Relaxed structures: Fm-3m Al(110) on Pnma Nb2C(011)

12 cells of Al(110) on 2 of Nb2C(011), with [1-10] along [100]; the film is strained by −2.0% and −2.7% in the plane and +2.5% along its normal. The learned potential PET-MAD placed the film on the substrate, for up to three pairs of terminations. DFT then relaxed up to 6 Å on each side of the interface, with the rest of the substrate held and the rest of the film rigid, and the same atoms of each slab alone.

The interface (Al108C40Nb80), relaxed in r2SCAN+rVV10:
228
Lattice="0 10.9507 0 -11.6923 0 0 0 0 38.4" pbc="T T F"
Nb -10.692 7.759 6.53
Nb -4.846 7.759 6.53
Nb -7.769 8.674 6.54
Nb -1.922 8.674 6.54
C -6.729 6.779 6.826
C -0.883 6.779 6.826
C -9.65 9.648 6.822
C -3.804 9.648 6.822
Nb -8.718 0.429 7.601
Nb -2.872 0.429 7.601
Nb -11.639 5.047 7.602
Nb -5.793 5.047 7.602
Nb -8.602 5.984 7.558
Nb -2.756 5.984 7.558
Nb -11.525 10.441 7.555
Nb -5.679 10.441 7.555
C -10.54 1.384 8.069
C -4.694 1.384 8.069
C -7.615 4.091 8.067
C -1.769 4.091 8.067
Nb -6.596 2.235 8.713
Nb -0.75 2.235 8.713
Nb -9.519 3.241 8.715
Nb -3.673 3.241 8.715
Nb -6.539 7.744 8.91
Nb -0.693 7.744 8.91
Nb -9.467 8.677 8.91
Nb -3.621 8.677 8.91
C -8.439 6.803 9.509
C -2.593 6.803 9.509
C -11.363 9.624 9.508
C -5.517 9.624 9.508
Nb -10.349 0.493 10.146
Nb -4.503 0.493 10.146
Nb -7.425 4.978 10.146
Nb -1.579 4.978 10.146
Nb -10.346 5.962 10.088
Nb -4.499 5.962 10.088
Nb -7.423 10.463 10.085
Nb -1.577 10.463 10.085
C -6.408 1.365 10.711
C -0.562 1.365 10.711
C -9.33 4.107 10.711
C -3.484 4.107 10.711
Nb -8.301 2.228 11.348
Nb -2.455 2.228 11.348
Nb -11.223 3.245 11.35
Nb -5.377 3.245 11.35
Nb -8.196 7.718 11.458
Nb -2.35 7.718 11.458
Nb -11.122 8.706 11.456
Nb -5.276 8.706 11.456
C -10.087 6.836 12.086
C -4.241 6.836 12.086
C -7.164 9.59 12.086
C -1.318 9.59 12.086
Nb -6.168 0.504 12.705
Nb -0.322 0.504 12.705
Nb -9.091 4.972 12.705
Nb -3.245 4.972 12.705
Nb -6.139 5.979 12.723
Nb -0.292 5.979 12.723
Nb -9.062 10.447 12.723
Nb -3.216 10.447 12.723
C -8.066 1.361 13.343
C -2.22 1.361 13.343
C -10.989 4.114 13.343
C -5.143 4.114 13.343
Nb -9.945 2.236 13.941
Nb -4.121 2.225 13.992
Nb -7.028 3.245 13.992
Nb -1.195 3.248 13.964
Nb -9.829 7.703 14.065
Nb -4.007 7.702 14.085
Nb -6.907 8.709 14.071
Nb -1.084 8.727 14.085
C -5.9 6.833 14.739
C -0.059 6.822 14.673
C -8.78 9.586 14.696
C -2.987 9.588 14.726
Nb -10.693 10.452 15.242
Nb -7.78 0.5 15.327
Nb -10.731 4.986 15.317
Nb -7.812 5.965 15.331
Nb -1.964 5.975 15.317
Nb -4.887 10.441 15.345
Nb -1.981 0.501 15.352
Nb -4.896 4.989 15.363
C -9.691 1.35 15.902
C -0.964 4.125 15.937
C -3.887 1.338 15.999
C -6.815 4.13 15.989
Nb -11.578 2.24 16.486
Nb -5.764 2.254 16.619
Nb -8.743 3.269 16.589
Nb -2.864 3.26 16.587
Nb -11.473 7.714 16.612
Nb -8.542 8.68 16.683
Nb -2.753 8.693 16.721
Nb -5.702 7.684 16.766
C -10.444 9.586 17.168
C -1.727 6.807 17.277
C -4.715 9.595 17.304
C -7.615 6.823 17.354
Nb -9.498 0.467 17.847
Nb -0.662 10.387 17.783
Nb -0.733 4.963 17.901
Nb -3.694 0.463 17.98
Nb -6.682 4.978 17.974
Nb -9.514 6.037 18.05
Nb -6.577 10.465 18.046
Nb -3.581 5.988 18.099
C -11.367 1.309 18.399
C -8.625 4.129 18.541
C -5.582 1.372 18.584
C -2.598 4.09 18.565
Nb -1.534 2.154 18.923
Al -1 7.612 19.001
Al -10.256 8.87 19.05
Nb -7.498 2.331 19.119
Al -4.383 8.738 19.092
Nb -10.419 3.099 19.302
Nb -4.385 3.117 19.36
Al -5.725 6.59 19.95
Al -2.087 9.803 20.02
Al -11.147 0.363 20.169
Al -11.201 5.663 20.448
Al -8.478 10.897 20.375
Al -5.795 0.791 20.543
Al -1.954 4.479 20.488
Al -8.669 4.82 20.491
Al -8.714 7.405 20.503
Al -2.904 7.163 20.721
Al -6.589 9.038 20.66
Al -2.997 1.143 20.8
Al -6.339 4.064 20.857
Al -0.627 2.333 21.627
Al -8.221 2.317 21.742
Al -4.187 5.044 21.805
Al -0.433 7.846 21.762
Al -4.316 10.095 21.887
Al -4.57 2.486 22.205
Al -0.614 10.417 22.266
Al -4.877 7.52 22.369
Al -9.53 9.201 22.445
Al -7.28 6.277 22.544
Al -10.316 3.805 22.682
Al -10.166 0.868 22.937
Al -10.127 6.481 22.958
Al -2.358 3.704 23.331
Al -2.324 6.382 23.298
Al -6.437 0.906 23.375
Al -2.556 0.959 23.424
Al -6.614 9.171 23.4
Al -6.492 3.809 23.489
Al -2.518 9.033 23.464
Al -0.356 2.326 24.532
Al -8.501 2.35 24.625
Al -0.366 7.797 24.631
Al -4.437 5.122 24.68
Al -0.395 5.056 24.651
Al -8.455 5.097 24.753
Al -8.445 7.8 24.765
Al -8.465 10.54 24.759
Al -4.49 10.521 24.765
Al -4.474 2.342 24.868
Al -4.483 7.787 24.919
Al -0.531 10.542 24.877
Al -10.313 0.96 26.245
Al -6.415 0.96 26.245
Al -2.518 0.96 26.245
Al -10.313 3.698 26.245
Al -6.415 3.698 26.245
Al -2.518 3.698 26.245
Al -10.313 6.436 26.245
Al -6.415 6.436 26.245
Al -2.518 6.436 26.245
Al -10.313 9.173 26.245
Al -6.415 9.173 26.245
Al -2.518 9.173 26.245
Al -8.366 2.326 27.707
Al -4.468 2.326 27.707
Al -0.571 2.326 27.707
Al -8.366 5.063 27.707
Al -4.468 5.063 27.707
Al -0.571 5.063 27.707
Al -8.366 7.801 27.707
Al -4.468 7.801 27.707
Al -0.571 7.801 27.707
Al -8.366 10.539 27.707
Al -4.468 10.539 27.707
Al -0.571 10.539 27.707
Al -10.311 0.953 29.12
Al -6.414 0.953 29.12
Al -2.516 0.953 29.12
Al -10.311 3.691 29.12
Al -6.414 3.691 29.12
Al -2.516 3.691 29.12
Al -10.311 6.429 29.12
Al -6.414 6.429 29.12
Al -2.516 6.429 29.12
Al -10.311 9.166 29.12
Al -6.414 9.166 29.12
Al -2.516 9.166 29.12
Al -8.362 2.317 30.597
Al -4.465 2.317 30.597
Al -0.567 2.317 30.597
Al -8.362 5.055 30.597
Al -4.465 5.055 30.597
Al -0.567 5.055 30.597
Al -8.362 7.792 30.597
Al -4.465 7.792 30.597
Al -0.567 7.792 30.597
Al -8.362 10.53 30.597
Al -4.465 10.53 30.597
Al -0.567 10.53 30.597
Al -10.31 0.946 31.979
Al -6.413 0.946 31.979
Al -2.515 0.946 31.979
Al -10.31 3.683 31.979
Al -6.413 3.683 31.979
Al -2.515 3.683 31.979
Al -10.31 6.421 31.979
Al -6.413 6.421 31.979
Al -2.515 6.421 31.979
Al -10.31 9.159 31.979
Al -6.413 9.159 31.979
Al -2.515 9.159 31.979

The strained slab of Fm-3m Al(110) alone (Al108), relaxed in r2SCAN+rVV10:
108
Lattice="0 10.9507 0 -11.6923 0 0 0 0 25.6" pbc="T T F"
Al -10.301 0.967 7.118
Al -6.403 0.968 7.118
Al -2.506 0.967 7.118
Al -10.301 3.705 7.118
Al -6.403 3.705 7.117
Al -2.506 3.705 7.118
Al -10.301 6.443 7.118
Al -6.403 6.443 7.118
Al -2.506 6.443 7.118
Al -10.301 9.181 7.118
Al -6.403 9.18 7.118
Al -2.506 9.18 7.118
Al -8.352 2.337 8.492
Al -4.455 2.337 8.492
Al -0.557 2.337 8.493
Al -8.352 5.075 8.492
Al -4.455 5.075 8.492
Al -0.557 5.075 8.492
Al -8.352 7.812 8.492
Al -4.455 7.813 8.492
Al -0.557 7.812 8.493
Al -8.352 10.55 8.492
Al -4.455 10.55 8.492
Al -0.557 10.55 8.493
Al -10.301 0.97 9.94
Al -6.404 0.97 9.939
Al -2.506 0.971 9.94
Al -10.301 3.708 9.94
Al -6.404 3.708 9.94
Al -2.506 3.708 9.94
Al -10.301 6.446 9.94
Al -6.404 6.446 9.94
Al -2.506 6.446 9.94
Al -10.301 9.183 9.94
Al -6.404 9.184 9.94
Al -2.506 9.183 9.94
Al -8.352 2.341 11.38
Al -4.455 2.342 11.38
Al -0.557 2.342 11.38
Al -8.352 5.079 11.38
Al -4.455 5.079 11.38
Al -0.557 5.079 11.38
Al -8.352 7.817 11.38
Al -4.455 7.817 11.38
Al -0.557 7.817 11.38
Al -8.352 10.555 11.38
Al -4.455 10.555 11.38
Al -0.557 10.555 11.38
Al -10.301 0.976 12.797
Al -6.404 0.976 12.797
Al -2.506 0.976 12.797
Al -10.301 3.713 12.797
Al -6.404 3.713 12.797
Al -2.506 3.713 12.797
Al -10.301 6.451 12.797
Al -6.404 6.451 12.797
Al -2.506 6.451 12.797
Al -10.301 9.189 12.797
Al -6.404 9.189 12.797
Al -2.506 9.189 12.797
Al -8.354 2.341 14.259
Al -4.457 2.341 14.259
Al -0.559 2.341 14.259
Al -8.354 5.079 14.259
Al -4.457 5.079 14.259
Al -0.559 5.079 14.259
Al -8.354 7.816 14.259
Al -4.457 7.816 14.259
Al -0.559 7.816 14.259
Al -8.354 10.554 14.259
Al -4.457 10.554 14.259
Al -0.559 10.554 14.259
Al -10.3 0.969 15.671
Al -6.402 0.969 15.671
Al -2.505 0.969 15.671
Al -10.3 3.706 15.671
Al -6.402 3.706 15.671
Al -2.505 3.706 15.671
Al -10.3 6.444 15.671
Al -6.402 6.444 15.671
Al -2.505 6.444 15.671
Al -10.3 9.182 15.671
Al -6.402 9.182 15.671
Al -2.505 9.182 15.671
Al -8.351 2.333 17.148
Al -4.453 2.333 17.148
Al -0.556 2.333 17.148
Al -8.351 5.07 17.148
Al -4.453 5.07 17.148
Al -0.556 5.07 17.148
Al -8.351 7.808 17.148
Al -4.453 7.808 17.148
Al -0.556 7.808 17.148
Al -8.351 10.546 17.148
Al -4.453 10.546 17.148
Al -0.556 10.546 17.148
Al -10.299 0.961 18.53
Al -6.401 0.961 18.53
Al -2.504 0.961 18.53
Al -10.299 3.699 18.53
Al -6.401 3.699 18.53
Al -2.504 3.699 18.53
Al -10.299 6.437 18.53
Al -6.401 6.437 18.53
Al -2.504 6.437 18.53
Al -10.299 9.174 18.53
Al -6.401 9.174 18.53
Al -2.504 9.174 18.53
